Computed properties of AuNiF6 (P-3)

This crystal was modelled from AuNiF6 (R-3; itself a constructed crystal) by rearranging the Ni and Au atoms into a pattern of space group P-3.

How was it computed?
The geometry is from r2SCAN (our DFT code, 500 eV cutoff) under symmetry constraints. Single-point runs followed with the hybrid HSE06 (our DFT code).

Computing times, on virtual CPUs of a shared AMD EPYC server
Method | k-points | One run
r2SCAN (our DFT code) | 7×7×3 | 2.1 min on 2 CPUs
r2SCAN (GPAW) | 7×7×3 | not given
MS0 (VASP) | 7×7×3 | not given
HSE06 (our DFT code) | 7×7×3 | 1.7 min on 16 CPUs
HSE06 (VASP) | 4×4×1 | not given
One run is the wall time to compute the 24-atom cell from scratch, at fixed geometry with those k-points, plus any analysis of its bands, orbitals and charges, which differs between methods.

r2SCAN tends to overstate a metal's moments. HSE06 tends to make a metal's bands too wide and its moments too large, so a GGA is often nearer to measurement. The density of states is a broadened average over interpolated bands, and can be 20% or more from the value at the Fermi level itself. Bulk AuNiF6 (P-3 order) was computed with parallel spins. At its relaxed geometry under PBEsol, one antiparallel start ends about 20 meV per magnetic atom higher, and no other order was tried. That test may not hold for r2SCAN, which finds much larger moments.

Where are the atoms?
{"space_group": "P-3 (No. 147)", "abc_angstrom": [4.951, 4.951, 14.22], "angles": [90, 90, 120], "sites": [["F", "6g", 0.3366, 0.0275, 0.5982], ["F", "6g", 0.3603, 0.012, 0.2269], ["F", "6g", 0.3153, 0.2867, 0.0719], ["Ni", "2d", 0.6667, 0.3333, 0.1455], ["Au", "1b", 0, 0, 0.5], ["Au", "2d", 0.3333, 0.6667, 0.311], ["Ni", "1a", 0, 0, 0]]}

What does the calculation predict?
Property | Method and value
Formation energy (eV/atom) | r2SCAN gives −1.482
Spin moment per atom (μB) | r2SCAN gives 0.13, HSE06 gives 0.12
Volume per atom (Å³) | r2SCAN gives 12.58
Density of states within 0.4 eV of E_F (states/eV per atom) | r2SCAN gives 0.23, HSE06 gives 0.14

It has no band gap in r2SCAN, and the states at the Fermi level are mainly F p and Au d. It has none in HSE06 either. The machine-learned potential PET-OMat-S disagrees on the volume per atom, giving 14.20 Å³. Local-orbital PBEsol in the program SIESTA disagrees on the density of states within 0.4 eV of E_F, giving 0.45 states/eV per atom. r2SCAN+rVV10 in our DFT code has no result, as its electronic state failed the program's own checks. The hybrid HISS in our DFT code has no result, as its electronic state failed the program's own checks.

What is known of its stability?
At 0 K, the machine-learned potential PET-OMat-S finds no imaginary vibration at the zone centre. In r2SCAN another ordering, of space group R-3, lies 7 meV/atom lower.